Relaxed surfaces of Be2AgAlTe4 (I-42m)

Miller indices refer to the conventional cell with roughly a = 5.9 Å, c = 11.9 Å. A slab's termination, or an adsorbate's site, needn't be the most stable one. Unless it was free, the lattice is the bulk crystal's, which may come from another functional.

A (102) slab (5 Ag, 5 Al, 10 Be and 20 Te atoms), relaxed in r2SCAN+rVV10:
40
Lattice="5.9245 0 0 0 16.8114 0 0 0 23.1009" pbc="T T F"
Te 1.068 6.199 6.782
Te 1.448 14.344 7.124
Te 1.696 2.413 7.245
Te 1.616 10.451 7.536
Ag 0.506 0.031 7.642
Be 0.297 4.192 7.877
Be 0.349 12.458 8.067
Al 0.451 8.229 8.163
Ag 2.447 6.416 9.173
Be 2.85 2.15 9.331
Al 2.851 14.753 9.263
Te 4.31 0.128 9.355
Te 4.296 4.211 9.365
Te 4.314 12.52 9.389
Be 2.971 10.479 9.592
Te 4.369 8.449 9.757
Be 5.796 0.075 11.316
Te 1.326 2.079 11.369
Te 1.488 14.948 11.512
Al 5.739 4.23 11.55
Te 1.488 10.323 11.589
Ag 0.059 12.636 11.55
Te 1.326 6.381 11.732
Be 5.796 8.384 11.785
Te 4.369 0.011 13.344
Be 2.971 14.793 13.509
Te 4.296 4.248 13.736
Te 4.31 8.332 13.746
Te 4.314 12.751 13.712
Be 2.85 6.31 13.77
Al 2.851 10.518 13.838
Ag 2.447 2.044 13.928
Al 0.451 0.231 14.938
Be 0.349 12.814 15.034
Be 0.297 4.268 15.224
Ag 0.506 8.429 15.459
Te 1.616 14.82 15.564
Te 1.696 6.046 15.856
Te 1.448 10.928 15.977
Te 1.068 2.261 16.318

A (110) slab (3 Ag, 3 Al, 6 Be and 12 Te atoms), relaxed in r2SCAN+rVV10 with the first 8 atoms held:
24
Lattice="7.2874 0 0 -2.4708 6.8557 0 0 0 24.9403" pbc="T T F"
Ag 0 0 11.389
Te 2.595 0.819 11.389
Al 2.408 3.428 11.389
Te 4.926 4.137 11.389
Te 1.056 4.378 13.417
Be 3.644 0 13.484
Be -1.235 3.428 13.484
Te 5.935 0.95 13.551
Te 2.651 0.611 7.117
Te 5.141 4.154 7.117
Ag 2.701 3.222 7.708
Al -2.064 6.57 7.831
Te 5.92 0.96 9.187
Be 3.617 0.014 9.272
Be 6.03 3.449 9.272
Te 1.027 4.398 9.392
Te 2.503 0.819 15.512
Te 4.895 4.223 15.512
Al -2.462 6.85 15.616
Ag 2.151 3.609 15.867
Be -0.86 3.309 17.129
Be 1.412 6.543 17.129
Te 6.014 0.894 17.726
Te 0.933 4.464 18.166

A (101) slab (6 Ag, 6 Al, 12 Be and 24 Te atoms), relaxed in r2SCAN+rVV10 with the first 22 atoms held:
48
Lattice="7.2874 0 0 -2.4708 10.8259 0 0 0 30.3176" pbc="T T F"
Te 1.352 4.21 11.872
Te 3.76 9.623 11.872
Ag 4.879 1.071 12.506
Ag 0 6.484 12.506
Te 2.284 0.553 13.14
Te 4.692 5.966 13.14
Be 1.235 2.693 13.832
Be 3.644 8.106 13.832
Te 6.231 2.143 14.61
Te 1.352 7.556 14.61
Al 4.879 4.314 15.159
Al 0 9.727 15.159
Te 2.361 3.865 15.708
Te 4.77 9.278 15.708
Be 6.114 0.522 16.485
Be 1.235 5.935 16.485
Te -1.056 5.281 17.178
Te 1.352 10.694 17.178
Ag 2.471 2.143 17.812
Ag 4.879 7.556 17.812
Te -0.124 1.624 18.445
Te 2.284 7.037 18.445
Te 2.039 10.181 7.717
Te 0.051 5.133 7.845
Ag 4.563 10.765 7.817
Be 3.828 1.195 9.075
Te 3.688 6.336 9.158
Be -1.207 6.611 9.168
Te 1.44 1.135 9.378
Al 0.102 3.441 9.716
Al 2.483 8.58 9.797
Te 4.888 2.842 10.394
Te -0.08 8.289 10.451
Be 3.602 4.893 11.155
Be -1.262 10.283 11.24
Be 6.193 3.767 19.144
Be 1.231 9.151 19.098
Te 3.844 3.334 19.84
Te -1.074 8.709 19.941
Al 2.41 5.442 20.539
Al 0.097 0.135 20.587
Te 2.301 10.459 20.947
Te -0.056 4.778 21.15
Be 3.235 1.5 21.206
Be -1.469 6.709 21.181
Te 1.335 1.242 22.511
Ag 2.669 8.407 22.49
Te 3.93 6.147 22.579

A (001) slab (3 Ag, 3 Al, 6 Be and 12 Te atoms), relaxed in r2SCAN+rVV10:
24
Lattice="5.9245 0 0 0 5.9245 0 0 0 32.2886" pbc="T T F"
Te 1.476 1.287 8.448
Te 4.448 4.637 8.448
Be 0 2.962 8.655
Ag 2.962 2.962 10.085
Al 0 0 10.195
Te 4.477 1.452 11.827
Te 1.448 4.473 11.827
Be 2.962 0 13.16
Be 0 2.962 13.161
Te 1.527 1.525 14.492
Te 4.398 4.399 14.492
Ag 0 0 16.144
Al 2.962 2.962 16.144
Te 4.398 1.525 17.796
Te 1.527 4.399 17.796
Be 2.962 0 19.129
Be 0 2.962 19.127
Te 1.448 1.452 20.462
Te 4.477 4.473 20.462
Al 0 0 22.094
Ag 2.962 2.962 22.204
Be 0 2.962 23.634
Te 4.448 1.287 23.84
Te 1.476 4.637 23.84
